Relaxed surfaces of Te5Sn2As2 (Cm)

Miller indices refer to the conventional cell with roughly a = 7.3 Å, b = 4.2 Å, c = 17.0 Å, beta = 90.0°. A slab's termination, or an adsorbate's site, needn't be the most stable one. Unless it was free, the lattice is the bulk crystal's, which may come from another functional.

A (001) slab (2 As, 2 Sn and 5 Te atoms), relaxed in r2SCAN+rVV10 with the first 3 atoms held:
9
Lattice="4.2342 0 0 -2.1171 3.71 0 0 0 28.5595" pbc="T T F"
Sn 0 2.438 12.331
Te 0 0.133 14.294
Sn 2.117 1.24 16.234
Te 0 2.495 7.179
As 2.117 3.56 8.63
Te 2.117 1.284 10.47
Te 0 2.572 18.1
As 2.117 3.668 19.932
Te 2.117 1.341 21.381
